Relaxed surfaces of KTaN2 (R-3m)

Miller indices refer to the conventional cell with roughly a = 3.2 Å, c = 18.8 Å. A slab's termination, or an adsorbate's site, needn't be the most stable one. Unless it was free, the lattice is the bulk crystal's, which may come from another functional.

A (10-14) slab (7 K, 14 N and 7 Ta atoms), relaxed in r2SCAN with the first 12 atoms held:
28
Lattice="3.154 0 0 0 7.32 0 0 0 30.286" pbc="T T F"
N 0 0.915 12.519
Ta 1.577 2.301 12.774
K 1.577 5.961 12.774
N 0 3.687 13.028
N 1.577 2.274 14.888
K 0 0 15.143
Ta 0 3.66 15.143
N 1.577 5.046 15.398
N 0 3.633 17.257
K 1.577 1.359 17.512
Ta 1.577 5.019 17.512
N 0 6.405 17.767
K 1.577 3.136 7.536
N 0 5.56 7.848
Ta 1.577 6.73 8.248
N 0 0.954 8.321
N 1.577 6.812 10.171
Ta 0 1.044 10.329
K 0 4.53 10.379
N 1.577 2.317 10.621
N 1.577 5.003 19.665
K 0 2.79 19.907
Ta 0 6.276 19.957
N 1.577 0.508 20.115
Ta 1.577 0.59 22.038
N 0 6.366 21.965
N 0 1.76 22.438
K 1.577 4.184 22.75

A (0001) slab (4 K, 8 N and 4 Ta atoms), relaxed in r2SCAN with the first 6 atoms held:
16
Lattice="3.154 0 0 0 5.4629 0 0 0 28.2593" pbc="T T F"
N 0 0 12.03
N 1.577 2.731 12.03
K 0 1.821 14.13
K 1.577 4.552 14.13
N 1.577 0.91 16.229
N 0 3.642 16.229
K 0 0.089 8.012
N 0 1.814 9.903
N 1.577 4.551 9.864
Ta 0 3.592 10.835
Ta 1.577 0.921 11.05
Ta 0 5.452 17.209
Ta 1.577 2.781 17.424
N 0 1.823 18.395
N 1.577 4.56 18.356
K 1.577 0.821 20.247

A (10-11) slab (12 K, 24 N and 12 Ta atoms), relaxed in r2SCAN with the first 22 atoms held:
48
Lattice="6.308 0 0 -1.577 6.4146 0 0 0 31.7827" pbc="T T F"
N 0 4.982 12.584
N 3.154 4.982 12.584
K 0 0.775 13.188
K 3.154 0.775 13.188
N 1.577 2.983 13.791
N 4.731 2.983 13.791
Ta 0 4.177 14.539
Ta 3.154 4.177 14.539
N 1.577 5.37 15.288
N 4.731 5.37 15.288
K 1.577 1.163 15.891
K 4.731 1.163 15.891
N 0 3.371 16.495
N 3.154 3.371 16.495
Ta 1.577 4.564 17.243
Ta 4.731 4.564 17.243
N 0 5.758 17.992
N 3.154 5.758 17.992
K 0 1.551 18.595
K 3.154 1.551 18.595
N 1.577 3.758 19.198
N 4.731 3.758 19.198
K -0.002 1 6.816
N 1.553 2.395 8.391
N 4.754 2.419 8.373
Ta 3.148 3.216 9.255
Ta 0.001 3.272 9.301
N 1.583 4.591 9.962
N 4.727 4.608 9.96
K 1.59 0.313 10.208
K 4.717 0.307 10.184
N -0.006 2.535 11.086
N 3.154 2.525 11.062
Ta 1.584 3.879 11.841
Ta 4.731 3.883 11.838
Ta 0 4.858 19.945
Ta 3.147 4.862 19.942
N 1.577 6.216 20.72
N 4.737 6.206 20.697
K 1.591 2.019 21.598
K 4.718 2.014 21.574
N 0.004 4.133 21.823
N 3.148 4.149 21.821
Ta 1.583 5.524 22.527
Ta 4.73 5.469 22.481
N -0.023 6.321 23.41
N 3.178 6.346 23.391
K 0.002 1.326 24.966

A (10-17) slab (14 K, 28 N and 14 Ta atoms), relaxed in r2SCAN with the first 22 atoms held:
56
Lattice="6.308 0 0 -1.577 8.9966 0 0 0 29.0547" pbc="T T F"
N 1.577 1.743 12.48
N 4.731 1.743 12.48
Ta 0 0.339 12.6
Ta 3.154 0.339 12.6
N 0 7.932 12.719
N 3.154 7.932 12.719
K 1.577 5.805 13.563
K 4.731 5.805 13.563
N 0 3.678 14.408
N 3.154 3.678 14.408
Ta 1.577 2.274 14.527
Ta 4.731 2.274 14.527
N 0 0.87 14.646
N 3.154 0.87 14.646
K 0 7.74 15.491
K 3.154 7.74 15.491
N 1.577 5.613 16.336
N 4.731 5.613 16.336
Ta 0 4.209 16.455
Ta 3.154 4.209 16.455
N 1.577 2.805 16.574
N 4.731 2.805 16.574
K 4.732 8.315 7.338
N -0.014 6.811 8.687
N 3.168 6.811 8.687
N 0.009 4.086 8.959
N 3.148 4.093 8.967
Ta 1.58 5.362 9.018
Ta 4.734 5.32 9.057
K 4.703 1.833 9.427
K 1.605 1.851 9.424
N 1.578 8.793 10.531
N 4.731 8.797 10.488
Ta 0.004 7.489 10.578
Ta 3.147 7.488 10.579
N 1.579 5.955 10.844
N 4.735 5.94 10.872
K 0.009 3.794 11.693
K 3.147 3.802 11.7
K 3.161 0.746 17.355
K -0.009 0.754 17.362
N -0.004 7.605 18.182
N 3.152 7.59 18.211
N 3.153 4.753 18.524
Ta 1.584 6.057 18.476
Ta 4.727 6.056 18.477
N 0 4.748 18.567
K 1.605 2.716 19.628
K 4.703 2.698 19.631
Ta -0.003 8.226 19.997
Ta 3.151 8.183 20.037
N -0.009 0.462 20.096
N 3.16 0.456 20.088
N 1.563 6.734 20.367
N 4.745 6.734 20.367
K -0.001 5.23 21.717
